Relaxed point defects in In2SnMgAs4 (I-4)

Each is one defect in a periodic cell, named by the atoms that it adds and removes. Nearby atoms may have rearranged, and its site needn't be the most stable one. Unless it was free, the lattice is the bulk crystal's, which may come from another functional.

One interstitial Sn atom (As24In12Mg6Sn7, charge +4), relaxed in r2SCAN+rVV10:
49
Lattice="3.0229 -9.0685 -6.0584 3.0229 9.0685 -6.0584 9.0685 -3.0229 6.0584" pbc="T T T"
Mg 8.943 -0.014 -9.106
In 6.121 -2.919 -8.831
As 7.523 1.485 -7.587
As 4.582 4.621 -7.642
As 7.607 -4.594 -7.542
As 4.435 -1.435 -7.539
As 10.486 -1.355 -7.543
Sn 6.018 0.027 -6.062
In 9.062 2.982 -6.091
In 3.023 -8.964 -5.992
Sn 6.044 -6.038 -6.04
In 3.033 -3.081 -6.032
In 9.036 -2.962 -6.039
In 3.309 3.054 -6.04
Sn 6.018 6.049 -6.016
As 7.598 4.572 -4.551
As 7.451 -7.575 -4.484
As 4.602 -4.525 -4.527
As 10.533 -4.438 -4.456
As 7.431 -1.531 -4.529
As 13.563 -1.44 -4.49
As 10.676 1.589 -4.544
As 4.465 7.512 -4.528
As 4.599 1.476 -4.431
In 9.063 0.026 -3.299
In 9.066 -6.107 -3.061
Mg 12.133 -2.984 -3.074
Mg 6.038 3.127 -3.106
In 3.066 -6.01 -3.034
Mg 6.025 -3.035 -3.004
In 2.957 -0.013 -3.025
Mg 12.055 3.044 -2.959
In 8.875 6.075 -2.856
As 7.506 -4.591 -1.625
As 4.45 -1.605 -1.592
As 10.647 4.683 -1.583
As 10.584 -7.567 -1.548
As 1.537 1.542 -1.51
As 7.623 1.585 -1.467
As 10.502 -1.503 -1.426
Sn 9.095 -9.032 -0.002
Sn 9.038 -3.323 -0.009
In 5.754 -0.008 -0.048
Sn 9.106 3.366 0.01
Sn 9.05 0.044 0.08
As 7.535 -1.601 1.431
As 10.603 1.636 1.453
As 10.57 -4.632 1.579
Mg 9.045 -0.046 3.173

One interstitial Sn atom (As24In12Mg6Sn7, charge +2), relaxed in r2SCAN+rVV10:
49
Lattice="3.0229 -9.0685 -6.0584 3.0229 9.0685 -6.0584 9.0685 -3.0229 6.0584" pbc="T T T"
In 6.029 -3.041 -9.011
Mg 8.98 0.134 -8.886
As 4.334 4.383 -7.706
As 7.574 -4.567 -7.556
As 4.536 -1.453 -7.574
As 10.641 -1.506 -7.577
As 7.469 1.573 -7.497
Sn 5.817 5.861 -6.24
In 3.137 -8.999 -5.958
Sn 6.018 -5.983 -6.025
In 3.037 -2.978 -6.026
In 9.067 -3.037 -6.034
Sn 6.03 -0.005 -6.008
As 10.605 1.493 -4.581
As 7.539 -7.536 -4.532
As 4.555 -4.486 -4.47
As 10.637 -4.524 -4.517
As 7.529 -1.521 -4.509
As 13.542 -1.537 -4.537
As 4.591 1.52 -4.464
As 7.561 4.645 -4.523
As 4.616 7.503 -4.465
In 2.998 -6.068 -3.08
In 9.135 -0.045 -3.07
Mg 6.041 3.132 -3.069
In 9.102 -6.026 -3
Mg 6.041 -2.982 -2.982
Mg 12.093 -3.026 -3.004
In 2.996 0.051 -2.985
In 9.356 5.91 -2.762
As 7.775 1.764 -1.727
As 10.63 -7.542 -1.526
As 7.536 -4.504 -1.549
As 10.561 -1.585 -1.525
As 4.493 -1.521 -1.488
As 1.504 1.6 -1.502
As 10.859 4.397 -1.373
In 6.209 0.34 -0.273
Sn 9.131 -9.026 -0.019
In 6.05 -6.002 0.016
Sn 9.044 -3.045 -0.009
In 12.025 -0.106 0.071
Sn 9.163 3.044 0.083
Sn 4.62 -1.485 1.504
As 7.551 -1.44 1.474
As 10.554 -4.491 1.554
As 10.565 1.469 1.597
Mg 9.077 -6.075 2.917
Mg 9.038 0.005 3.059

One interstitial Sn atom (As24In12Mg6Sn7, charge +1, atomic moments summing to 0.6 μB), loosely relaxed in r2SCAN+rVV10:
49
Lattice="3.0229 -9.0685 -6.0584 3.0229 9.0685 -6.0584 9.0685 -3.0229 6.0584" pbc="T T T"
In 6.005 3.001 -9.133
In 6.026 -3.032 -9.022
Mg 8.989 0.117 -8.901
As 4.295 4.36 -7.719
As 7.575 -4.544 -7.564
As 4.532 -1.45 -7.574
As 10.63 -1.517 -7.564
As 7.477 1.568 -7.516
Sn 5.821 5.847 -6.258
In 3.165 -8.99 -5.956
Sn 6.014 -5.947 -6.014
In 3.028 -2.974 -6.024
In 9.07 -3.03 -6.017
Sn 6.035 0.002 -6.011
As 7.517 -7.539 -4.553
As 10.601 1.492 -4.587
As 4.523 -4.469 -4.466
As 10.628 -4.542 -4.507
As 7.514 -1.524 -4.495
As 13.549 -1.547 -4.543
As 4.587 1.515 -4.458
As 7.575 4.646 -4.518
As 4.622 7.5 -4.475
In 9.134 -0.043 -3.065
Mg 6.037 3.146 -3.078
In 9.078 -6.052 -3.003
Mg 6.023 -2.987 -2.968
Mg 12.091 -3.027 -3.013
In 3.009 0.038 -2.958
In 9.35 5.907 -2.749
As 7.795 1.799 -1.748
As 7.538 -4.511 -1.557
As 10.629 -7.547 -1.53
As 10.569 -1.583 -1.528
As 4.523 -1.507 -1.456
As 1.513 1.618 -1.511
As 10.877 4.401 -1.364
In 6.25 0.378 -0.252
Sn 9.13 -9.033 -0.015
In 6.047 -5.998 0.017
Sn 9.057 -3.057 -0.001
In 12.022 -0.107 0.079
Sn 9.18 3.055 0.086
Sn 4.648 -1.472 1.472
As 7.529 -1.465 1.457
As 10.569 -4.504 1.566
As 10.552 1.456 1.608
Mg 9.068 -6.076 2.915
Mg 9.011 -0.021 3.049

One interstitial In atom (As24In13Mg6Sn6, charge +3), relaxed in r2SCAN+rVV10:
49
Lattice="3.0229 -9.0685 -6.0584 3.0229 9.0685 -6.0584 9.0685 -3.0229 6.0584" pbc="T T T"
Mg 8.987 0.015 -9.093
In 6.115 -2.928 -8.903
As 7.596 -4.577 -7.555
As 4.457 -1.444 -7.561
As 10.507 -1.383 -7.556
As 7.524 1.492 -7.587
As 4.561 4.619 -7.63
Sn 6.045 -6.035 -6.05
Sn 6.014 0.026 -6.067
In 9.049 3 -6.075
In 3.029 -8.988 -6.007
In 3.036 -3.07 -6.044
In 9.037 -2.966 -6.039
In 3.237 3.068 -6.031
Sn 6.023 6.051 -6.022
As 7.473 -7.56 -4.497
As 4.593 -4.528 -4.527
As 10.549 -4.437 -4.459
As 7.443 -1.516 -4.53
As 13.566 -1.457 -4.502
As 4.584 1.489 -4.457
As 10.658 1.579 -4.544
As 7.557 4.551 -4.535
As 4.515 7.549 -4.521
In 9.055 0.034 -3.243
Mg 6.031 3.087 -3.071
In 9.067 -6.085 -3.05
In 3.047 -6.012 -3.032
Mg 6.025 -3.027 -3.018
Mg 12.122 -2.97 -3.048
In 2.972 -0.006 -3.026
Mg 12.058 3.047 -2.98
In 8.909 6.056 -2.892
As 7.503 -4.572 -1.607
As 4.468 -1.591 -1.581
As 10.627 4.636 -1.56
As 10.579 -7.572 -1.543
As 10.525 -1.517 -1.468
As 1.528 1.546 -1.518
As 7.589 1.594 -1.485
Sn 9.086 -9.04 0.001
Sn 9.039 -3.271 -0.006
In 5.811 -0.023 -0.021
Sn 9.097 3.3 0.033
In 9.043 0.033 0.059
As 7.541 -1.597 1.483
As 10.583 1.615 1.516
As 10.57 -4.616 1.566
Mg 9.05 -0.028 3.142

Mg in place of one As atom (As23In12Mg7Sn6, charge +1), loosely relaxed in r2SCAN+rVV10:
48
Lattice="3.0229 -9.0685 -6.0584 3.0229 9.0685 -6.0584 9.0685 -3.0229 6.0584" pbc="T T T"
In 6.132 -2.972 -9.208
In 6.06 2.968 -9.067
As 4.564 -1.541 -7.652
As 7.688 -4.59 -7.555
As 10.642 -1.447 -7.593
As 7.65 1.451 -7.631
As 4.539 4.517 -7.599
In 3.077 -9.012 -6.056
Sn 6.052 -6.143 -6.131
In 3.084 -3.116 -6.119
Sn 6.102 -0.068 -6.144
In 9.188 -2.895 -5.966
In 9.111 2.964 -6.008
Sn 12.017 0.003 -5.903
As 7.793 -7.664 -4.784
As 4.588 -4.664 -4.583
As 4.548 1.386 -4.611
As 4.689 7.627 -4.559
As 10.721 -4.537 -4.488
As 7.467 -1.58 -4.534
As 13.573 -1.553 -4.491
As 7.606 4.559 -4.522
As 10.419 1.432 -4.295
Mg 5.93 3.069 -3.32
Mg 6.214 -9.023 -3.087
Mg 6.025 -3.163 -3.107
In 2.994 -0.102 -3.082
Mg 12.092 2.978 -3.041
In 9.112 -6.059 -2.944
Mg 12.069 -2.964 -2.947
In 8.602 0.02 -2.726
As 4.506 -1.678 -1.66
As 1.519 1.528 -1.645
As 10.727 4.59 -1.577
As 10.549 -7.684 -1.484
As 7.541 -4.541 -1.525
As 10.479 -1.475 -1.545
In 6.384 -0.188 -0.559
Sn 9.185 2.965 -0.234
Mg 6.353 2.98 -0.073
Sn 3.046 -3.063 -0.024
Sn 9.132 -3.096 -0.001
In 12.083 -0.037 -0.009
As 7.637 -1.499 1.419
As 10.58 -4.674 1.472
As 10.609 1.542 1.503
In 6.141 -2.967 3.023
Mg 9.067 0.034 2.957

Mg in place of one As atom (As23In12Mg7Sn6, charge +3), relaxed in r2SCAN+rVV10:
48
Lattice="3.0229 -9.0685 -6.0584 3.0229 9.0685 -6.0584 9.0685 -3.0229 6.0584" pbc="T T T"
In 6.064 -2.968 -9.036
As 7.555 -4.603 -7.587
As 4.479 -1.453 -7.591
As 10.525 -1.41 -7.586
As 7.534 1.505 -7.618
As 4.526 4.574 -7.629
Sn 5.991 -6.052 -6.081
In 9.052 -3.035 -6.086
Sn 6.014 0.041 -6.108
In 9.043 3.008 -6.097
In 15.047 -3.014 -5.994
In 3.171 3.109 -5.953
Sn 5.979 6.009 -6.026
As 10.637 -4.481 -4.573
As 7.44 -1.537 -4.574
As 10.696 1.609 -4.576
As 7.51 -7.489 -4.509
As 4.584 -4.502 -4.546
As 13.548 -1.458 -4.502
As 7.6 4.578 -4.535
As 4.553 7.578 -4.519
As 4.624 1.508 -4.444
In 9.323 -0.231 -3.454
In 3.043 -6.001 -3.058
In 9.146 -6.004 -3.07
Mg 12.09 -2.983 -3.053
Mg 6.076 3.124 -3.07
Mg 6.012 -9.032 -3.035
Mg 6.049 -3.042 -3.018
In 2.959 0.047 -3.023
In 9.022 6.101 -2.941
As 10.596 -7.559 -1.569
As 7.527 -4.56 -1.6
As 4.428 -1.628 -1.615
As 1.447 1.522 -1.507
As 10.567 4.559 -1.539
As 10.538 -1.468 -1.437
Sn 8.861 3.043 -0.248
Mg 8.971 0.171 -0.101
Sn 9.109 -9.049 -0.048
In 12.084 -6.054 -0.002
Sn 9.018 -3.176 -0.019
In 5.623 -0.279 0.212
As 10.559 -4.547 1.537
As 7.632 -1.467 1.49
As 10.529 1.65 1.455
Mg 9.065 -5.976 3.084
Mg 9.163 0.09 3.082

Mg in place of one As atom (As23In12Mg7Sn6, charge +5), relaxed in r2SCAN+rVV10:
48
Lattice="3.0229 -9.0685 -6.0584 3.0229 9.0685 -6.0584 9.0685 -3.0229 6.0584" pbc="T T T"
In 6.128 -2.896 -8.941
As 7.564 -4.615 -7.59
As 4.438 -1.436 -7.608
As 10.543 -1.349 -7.605
As 7.533 1.491 -7.632
As 4.545 4.535 -7.645
In 9.059 -2.981 -6.187
Sn 5.982 -6.013 -6.066
Sn 6.013 0.029 -6.148
In 3.213 3.016 -6.055
Sn 6 5.965 -6.058
In 3.085 -8.99 -5.993
In 3.025 -2.995 -6.022
As 7.387 -1.607 -4.64
As 10.663 1.567 -4.577
As 7.641 4.564 -4.561
As 7.498 -7.472 -4.528
As 4.558 -4.502 -4.534
As 10.511 -4.446 -4.516
As 13.552 -1.51 -4.519
As 4.57 1.423 -4.484
As 4.577 7.539 -4.545
In 9.262 -0.294 -3.56
Mg 5.89 3.232 -3.304
Mg 5.992 -9.016 -3.07
In 3.04 -6.046 -3.082
In 9.117 -6.096 -2.994
Mg 6.037 -3.068 -3.018
Mg 12.049 -2.925 -3.006
In 2.918 -0.009 -3.035
Mg 12.1 2.99 -2.992
In 8.971 6.116 -2.931
As 7.515 -4.576 -1.619
As 4.406 -1.653 -1.643
As 10.665 4.621 -1.609
As 10.624 -7.546 -1.508
As 10.441 -1.447 -1.461
As 1.498 1.563 -1.55
In 6.034 -6.096 -0.068
Sn 9.136 -9.047 -0.024
Sn 8.977 -3.199 -0.026
Mg 9.054 0.112 0.027
In 5.524 -0.31 0.211
Sn 9.399 3.54 0.298
As 10.499 -4.566 1.539
As 7.575 -1.467 1.457
As 10.589 1.57 1.52
Mg 9.052 0.045 3.134

Mg in place of one As atom (As23In12Mg7Sn6, charge -1), loosely relaxed in r2SCAN+rVV10:
48
Lattice="3.0229 -9.0685 -6.0584 3.0229 9.0685 -6.0584 9.0685 -3.0229 6.0584" pbc="T T T"
In 6.101 -3.125 -9.045
Mg 9.029 -0.008 -9.035
As 4.492 -1.476 -7.673
As 10.608 -1.471 -7.614
As 4.514 4.553 -7.565
As 7.549 1.49 -7.549
In 9.083 -3.037 -6.093
Sn 5.989 -0.029 -6.066
In 3.07 -9.042 -6.007
Sn 6.06 -6.022 -6.039
In 3.067 3 -5.978
Sn 6.049 5.946 -5.962
As 7.522 -1.537 -4.606
As 10.689 1.508 -4.562
As 7.45 -7.591 -4.511
As 4.555 -4.488 -4.547
As 10.624 -4.434 -4.478
As 13.594 -1.49 -4.504
As 4.571 7.514 -4.477
As 4.645 1.516 -4.409
As 7.508 4.383 -4.382
In 8.601 0.501 -3.285
In 9.046 -6.043 -3.109
In 3.047 -6.018 -3.005
Mg 6.024 -2.963 -3.049
Mg 12.011 -2.868 -2.992
In 3.014 -0.041 -3.014
Mg 6.494 2.5 -2.628
As 10.599 -7.584 -1.623
As 7.517 -4.509 -1.602
As 10.361 -1.298 -1.585
As 4.699 4.316 -1.583
As 4.463 -1.63 -1.492
As 1.531 1.553 -1.517
As 10.665 4.608 -1.526
In 5.927 0.268 -0.333
Mg 8.755 0.31 -0.223
Sn 8.881 3.166 -0.224
In 12.074 -6.044 -0.055
Sn 9.036 -3.052 -0.052
Sn 9.127 -9.06 -0.04
In 6.085 -6.031 0.029
As 7.511 -1.466 1.398
As 10.54 -4.534 1.49
As 10.483 1.579 1.465
Mg 9.065 -6.02 3.045
In 6.065 -3.027 3.008
Mg 9.083 -0.053 3.01

Mg in place of one As atom (As23In12Mg7Sn6, charge -3), loosely relaxed in r2SCAN+rVV10:
48
Lattice="3.0229 -9.0685 -6.0584 3.0229 9.0685 -6.0584 9.0685 -3.0229 6.0584" pbc="T T T"
Mg 9.061 -0.017 -9.08
In 6.03 3.028 -9.071
In 6.039 -3.102 -9.029
As 7.593 -4.618 -7.568
As 10.588 -1.513 -7.616
As 4.475 -1.45 -7.644
As 7.556 1.472 -7.582
As 4.491 4.538 -7.579
Sn 6.051 -0.07 -6.052
Sn 6.03 -6.043 -6.005
In 9.129 -3.082 -5.978
Sn 6.061 6.01 -6.05
In 3.125 2.977 -5.89
As 10.736 -4.602 -4.572
As 10.627 1.47 -4.559
As 7.508 -7.572 -4.508
As 4.558 -4.492 -4.496
As 7.595 -1.488 -4.529
As 13.568 -1.52 -4.529
As 7.499 4.481 -4.465
As 4.557 7.506 -4.486
As 4.686 1.456 -4.419
In 9.078 -5.99 -3.099
Mg 6.047 -2.923 -3.017
Mg 11.978 -2.939 -3.036
In 3.049 -0.054 -2.976
In 8.612 0.534 -3.008
Mg 12.024 3.017 -3.01
Mg 6.247 2.841 -2.786
As 10.611 -7.592 -1.618
As 7.548 -4.488 -1.556
As 10.487 -1.42 -1.505
As 1.501 1.489 -1.469
As 10.498 4.468 -1.532
As 4.577 -1.503 -1.43
Sn 8.325 2.941 -0.754
In 6.075 0.619 -0.51
Sn 9.094 -9.067 -0.052
Mg 9.002 0.254 -0.101
In 12.081 -6.057 -0.03
In 6.068 -6.038 0.022
Sn 9.085 -3.061 0.031
In 12.038 5.94 0.005
As 7.567 -1.407 1.392
As 10.575 1.582 1.459
As 10.563 -4.588 1.567
In 6.117 -3.006 2.986
Mg 9.2 -0.017 3.02

Mg in place of one As atom (As23In12Mg7Sn6, charge +2, atomic moments summing to 0.6 μB), relaxed in r2SCAN+rVV10:
48
Lattice="3.0229 -9.0685 -6.0584 3.0229 9.0685 -6.0584 9.0685 -3.0229 6.0584" pbc="T T T"
In 6.126 -2.959 -9.203
In 6.065 2.966 -9.067
As 4.563 -1.549 -7.634
As 10.634 -1.447 -7.6
As 7.64 1.449 -7.627
As 4.565 4.538 -7.61
As 7.652 -4.588 -7.541
Sn 6.019 -6.153 -6.117
In 3.073 -3.121 -6.112
Sn 6.091 -0.053 -6.138
In 3.065 -9.026 -6.048
In 9.155 -2.879 -5.996
In 9.107 2.961 -6.024
Sn 12.028 -0.01 -5.918
As 7.756 -7.67 -4.764
As 4.583 -4.654 -4.573
As 4.546 1.406 -4.612
As 4.683 7.616 -4.572
As 10.67 -4.555 -4.505
As 7.465 -1.552 -4.51
As 13.574 -1.559 -4.495
As 7.613 4.569 -4.544
As 10.459 1.451 -4.331
Mg 5.882 3.146 -3.364
Mg 6.183 -9.033 -3.077
Mg 6.047 -3.168 -3.104
In 3 -0.082 -3.092
Mg 12.094 -2.995 -2.968
Mg 12.11 2.974 -3.045
In 9.087 -6.096 -2.931
In 8.72 0.026 -2.774
As 4.541 -1.645 -1.686
As 1.502 1.508 -1.643
As 10.698 4.57 -1.595
As 10.554 -7.688 -1.482
As 7.547 -4.544 -1.525
As 10.502 -1.51 -1.545
In 6.372 -0.185 -0.465
Mg 6.307 2.953 -0.097
Sn 9.233 3.015 -0.12
Sn 9.139 -3.115 0.001
Sn 3.075 -3.037 -0.04
In 12.109 -0.035 -0.046
As 7.665 -1.516 1.436
As 10.591 -4.669 1.482
As 10.621 1.505 1.513
In 6.114 -2.964 3.012
Mg 9.063 0.027 2.978

Mg in place of one As atom (As23In12Mg7Sn6, charge +4, atomic moments summing to 0.5 μB), relaxed in r2SCAN+rVV10:
48
Lattice="3.0229 -9.0685 -6.0584 3.0229 9.0685 -6.0584 9.0685 -3.0229 6.0584" pbc="T T T"
In 6.033 0.036 -12.04
In 6.11 -2.929 -8.983
As 7.564 -4.611 -7.575
As 4.465 -1.45 -7.598
As 10.531 -1.39 -7.597
As 7.53 1.498 -7.627
As 4.526 4.556 -7.64
Sn 5.987 -6.037 -6.066
In 9.066 -3.017 -6.123
Sn 6.019 0.029 -6.13
Sn 5.988 5.991 -6.053
In 3.02 -3.018 -6.047
In 3.187 3.063 -5.999
As 7.411 -1.581 -4.607
As 10.674 1.582 -4.579
As 7.62 4.579 -4.556
As 7.508 -7.475 -4.507
As 4.564 -4.507 -4.539
As 10.6 -4.454 -4.531
As 13.538 -1.481 -4.519
As 4.589 1.454 -4.475
As 4.569 7.561 -4.534
In 9.296 -0.28 -3.516
Mg 5.948 3.2 -3.224
In 3.031 -6.027 -3.068
Mg 6.006 -9.024 -3.05
In 9.138 -6.031 -3.03
Mg 6.039 -3.064 -3.015
Mg 12.081 -2.936 -3.001
In 2.934 0.015 -3.03
Mg 12.089 3.043 -2.995
In 9.007 6.113 -2.945
As 10.612 -7.555 -1.55
As 7.522 -4.564 -1.6
As 4.424 -1.634 -1.63
As 10.625 4.594 -1.575
As 1.472 1.531 -1.517
As 10.476 -1.442 -1.439
In 6.025 -6.079 -0.053
Mg 8.984 0.22 -0.061
Sn 9.118 -9.043 -0.049
Sn 8.997 -3.176 -0.018
Sn 9.115 3.212 0
In 5.568 -0.297 0.224
As 10.531 -4.558 1.53
As 7.611 -1.453 1.471
As 10.604 1.593 1.531
Mg 9.12 0.058 3.107

Mg in place of one As atom (As23In12Mg7Sn6, charge -2, atomic moments summing to 0.5 μB), loosely relaxed in r2SCAN+rVV10:
48
Lattice="3.0229 -9.0685 -6.0584 3.0229 9.0685 -6.0584 9.0685 -3.0229 6.0584" pbc="T T T"
In 6.044 -0.035 -12.087
In 6.073 -3.121 -9.052
Mg 9.047 -0.007 -9.055
As 4.488 -1.471 -7.662
As 7.665 -4.703 -7.63
As 10.595 -1.488 -7.61
As 7.55 1.484 -7.563
As 4.511 4.56 -7.578
In 9.085 -3.056 -6.051
Sn 6.009 -0.042 -6.06
Sn 6.051 -6.04 -6.037
In 9.092 3.029 -6.018
Sn 6.063 5.993 -6.009
In 3.098 3.012 -5.936
As 7.539 -1.521 -4.578
As 7.481 -7.585 -4.515
As 4.56 -4.504 -4.533
As 10.653 -4.497 -4.515
As 13.581 -1.5 -4.518
As 10.638 1.477 -4.543
As 4.569 7.518 -4.481
As 4.673 1.508 -4.408
As 7.503 4.444 -4.421
In 9.05 -6.018 -3.098
In 8.576 0.491 -3.124
In 3.028 -6.028 -3.009
Mg 6.03 -2.959 -3.042
Mg 12.01 -2.909 -3.018
In 3.04 -0.037 -3.004
Mg 12.046 3.031 -3.019
Mg 6.43 2.671 -2.705
As 10.597 -7.587 -1.617
As 7.522 -4.505 -1.57
As 10.431 -1.372 -1.551
As 4.529 -1.561 -1.474
As 1.513 1.52 -1.504
As 10.585 4.54 -1.522
Sn 8.563 3.097 -0.499
In 6.039 0.394 -0.377
Mg 8.916 0.243 -0.131
Sn 9.1 -9.058 -0.036
In 12.08 -6.055 -0.044
Sn 9.064 -3.069 -0.011
As 7.549 -1.449 1.41
As 10.501 1.617 1.421
As 10.558 -4.565 1.532
In 6.09 -3.017 3.011
Mg 9.151 -0.011 3.013

In in place of one As atom (As23In13Mg6Sn6, charge -2), relaxed in r2SCAN+rVV10:
48
Lattice="3.0229 -9.0685 -6.0584 3.0229 9.0685 -6.0584 9.0685 -3.0229 6.0584" pbc="T T T"
In 6.003 -2.972 -9.058
Mg 9.081 -0.021 -9.052
In 6.047 3.033 -9.064
As 7.505 -4.475 -7.553
As 10.634 -1.501 -7.608
As 4.505 -1.428 -7.573
As 7.564 1.463 -7.581
As 4.507 4.545 -7.582
In 3.022 -3.016 -6.05
Sn 6.07 -6.034 -6.023
In 9.163 -3.07 -6.049
Sn 6.083 -0.036 -6.027
In 9.088 2.963 -6.012
As 7.583 -1.588 -4.568
As 4.499 1.465 -4.591
As 7.503 -7.564 -4.472
As 4.572 -4.516 -4.503
As 10.69 -4.511 -4.464
As 13.619 -1.511 -4.54
As 10.659 1.424 -4.544
As 7.52 4.508 -4.526
As 4.612 7.536 -4.506
Mg 5.736 3.224 -3.217
In 9.072 -6.01 -3.039
Mg 6.06 -2.99 -3.019
Mg 12.117 -2.965 -3.021
In 3.02 -0.029 -3.015
In 9.024 -0.007 -3
Mg 12.044 2.994 -3.012
In 9.124 5.97 -2.995
In 7.39 1.753 -1.783
As 10.645 -7.573 -1.6
As 10.555 -1.595 -1.556
As 7.528 -4.519 -1.513
As 4.546 -1.529 -1.524
As 1.543 1.571 -1.53
As 10.651 4.51 -1.453
Sn 9.146 -9.059 -0.049
Sn 3.058 -3.034 -0.033
Sn 9.056 -3.035 0.018
In 0.079 0.005 0.01
In 12.023 -0.038 -0.031
In 6.098 0.083 -0.045
Sn 9.053 2.971 -0.007
As 7.564 -1.542 1.545
As 10.521 -4.573 1.557
As 10.601 1.508 1.562
Mg 9.103 -0.028 2.977

In in place of one As atom (As23In13Mg6Sn6, charge -1, atomic moments summing to 0.5 μB), relaxed in r2SCAN+rVV10:
48
Lattice="3.0229 -9.0685 -6.0584 3.0229 9.0685 -6.0584 9.0685 -3.0229 6.0584" pbc="T T T"
In 6.072 -3.032 -9.049
Mg 9.059 -0.032 -9.018
As 7.6 -4.581 -7.572
As 4.519 -1.473 -7.616
As 10.631 -1.497 -7.597
As 7.553 1.475 -7.576
As 4.511 4.535 -7.587
In 9.16 -3.072 -6.06
Sn 6.04 -0.032 -6.069
Sn 6.045 6.005 -6.059
In 3.098 -9.053 -6.026
Sn 6.06 -6.032 -6.027
As 7.535 -1.594 -4.616
As 4.478 1.445 -4.588
As 10.7 1.493 -4.593
As 4.572 -4.492 -4.52
As 13.613 -1.508 -4.522
As 7.561 4.516 -4.523
As 4.611 7.536 -4.493
As 7.451 -7.542 -4.422
As 10.68 -4.474 -4.441
In 9.034 0.024 -3.216
Mg 5.865 3.098 -3.246
In 3.041 -6.026 -3.023
In 9.084 -6.014 -3.038
Mg 6.048 -2.983 -3.016
Mg 12.104 -2.936 -2.982
In 2.992 -0.041 -3.001
Mg 12.074 3.02 -3.003
In 9.136 5.994 -2.983
As 10.643 -7.573 -1.595
As 10.503 -1.502 -1.582
In 7.486 1.552 -1.588
As 7.542 -4.493 -1.547
As 4.502 -1.571 -1.508
As 1.53 1.573 -1.524
As 10.667 4.526 -1.457
Sn 9.159 -9.068 -0.053
In 6.076 -6.068 -0.003
In 12.081 -6.025 -0.002
Sn 9.037 -2.996 -0.009
In 12.018 -0.013 -0.027
Sn 9.092 3.053 0.041
In 5.94 0.025 0.051
As 10.505 -4.54 1.524
As 7.552 -1.518 1.546
As 10.596 1.524 1.571
Mg 9.099 -0.017 2.981

In in place of one Mg atom (As64In33Mg15Sn16, charge +1), relaxed in r2SCAN+rVV10:
128
Lattice="12.0914 12.0914 0 -12.0914 12.0914 0 0 12.0914 12.1169" pbc="T T T"
In -6.038 6.057 0.009
Sn -9.059 9.087 0.009
Sn -3.032 9.063 0.01
In -6.056 12.088 0.008
In -0.037 12.069 0.021
In 6.051 12.1 -0.001
Sn -3.036 15.091 0.014
Sn 3.032 15.148 0.008
In 0.031 18.17 0.023
As 1.539 4.542 1.531
As -1.554 7.544 1.544
As 4.489 7.549 1.542
As -4.511 10.585 1.537
As 1.538 10.585 1.534
As 7.582 10.587 1.537
As -7.601 13.598 1.542
As 4.481 13.594 1.533
As 10.534 13.593 1.539
As -4.505 16.635 1.529
As 1.532 16.629 1.545
As 7.581 16.628 1.536
As -1.56 19.644 1.543
As 4.49 19.64 1.543
As 1.533 22.681 1.537
As -1.554 13.595 1.554
In 0.002 3.016 3.01
In -0.002 9.059 3.03
Mg -3.026 12.069 3.035
Mg 3.02 12.078 3.03
In -6.042 15.106 3.027
In -0.001 15.109 3.048
In 6.041 15.108 3.025
Mg -9.07 18.119 3.027
Mg -3.02 18.12 3.032
Mg 3.026 18.125 3.033
Mg 9.064 18.122 3.026
In -6.046 21.154 3.028
In 0.002 21.156 3.031
In 6.047 21.152 3.029
Mg -3.02 24.169 3.028
Mg 3.031 24.162 3.024
As 1.531 7.516 4.519
As -1.504 10.613 4.524
As 4.537 10.614 4.522
As -4.512 13.57 4.514
As 1.53 13.566 4.517
As 7.573 13.563 4.514
As -7.549 16.664 4.523
As -1.51 16.662 4.529
As 4.535 16.656 4.522
As 10.586 16.653 4.514
As -4.517 19.613 4.512
As 1.526 19.612 4.513
As 7.576 19.613 4.514
As -1.508 22.712 4.532
As 4.54 22.703 4.523
As 1.53 25.66 4.502
Sn -0.025 6.064 6.045
Sn -6.031 12.089 6.049
In -9.039 15.083 6.033
In 9.043 15.148 6.037
Sn 6.038 18.152 6.049
In 3.032 21.154 6.049
Sn 0.033 24.178 6.047
In -3.03 9.082 6.051
In 3.018 9.08 6.058
Sn -0.001 12.101 6.06
Sn 6.041 12.101 6.06
In -3.022 15.119 6.062
In 3.019 15.122 6.059
Sn -6.037 18.144 6.062
Sn 0.004 18.145 6.061
In -3.021 21.159 6.059
As 1.468 10.576 7.6
As -1.486 13.611 7.595
As 4.554 13.609 7.593
As -4.575 16.619 7.602
As 1.465 16.616 7.601
As 7.497 16.616 7.596
As -7.537 19.654 7.589
As -1.488 19.652 7.594
As 4.56 19.655 7.597
As 10.608 19.667 7.593
As 1.469 22.647 7.598
As -4.574 22.665 7.595
As 7.515 22.661 7.604
As -1.525 25.671 7.577
As 4.579 25.7 7.59
As 1.516 28.733 7.573
In 9.045 18.151 9.047
In 3.049 24.155 9.045
Mg 0.001 9.067 9.087
In -3.021 12.089 9.085
Mg 0.001 15.099 9.088
In -3.019 18.129 9.091
In 3.022 18.128 9.083
In -9.047 18.156 9.128
Mg -6.045 21.144 9.085
Mg 0.001 21.131 9.087
Mg 6.047 21.144 9.09
In -3.044 24.149 9.129
In -9.07 24.179 9.089
Mg -6.057 27.19 9.086
In 0 27.199 9.086
Mg 6.059 27.191 9.089
As 1.515 13.638 10.582
As -1.492 16.588 10.573
As 4.549 16.591 10.572
As -4.533 19.68 10.579
As 1.516 19.677 10.581
As 7.564 19.678 10.587
As -7.539 22.636 10.569
As -1.495 22.614 10.578
As 4.55 22.641 10.577
As 10.597 22.641 10.572
As -4.545 25.727 10.583
As 1.535 25.682 10.598
As 7.564 25.728 10.583
As -1.524 28.723 10.601
As 4.564 28.68 10.575
As 1.513 31.792 10.586
In 0.001 12.099 12.114
Sn -3.02 15.124 12.115
Sn 3.024 15.12 12.113
In -0.002 18.14 12.114
In 6.037 18.14 12.114
Sn 3.021 21.162 12.113
Sn 9.072 21.175 12.113
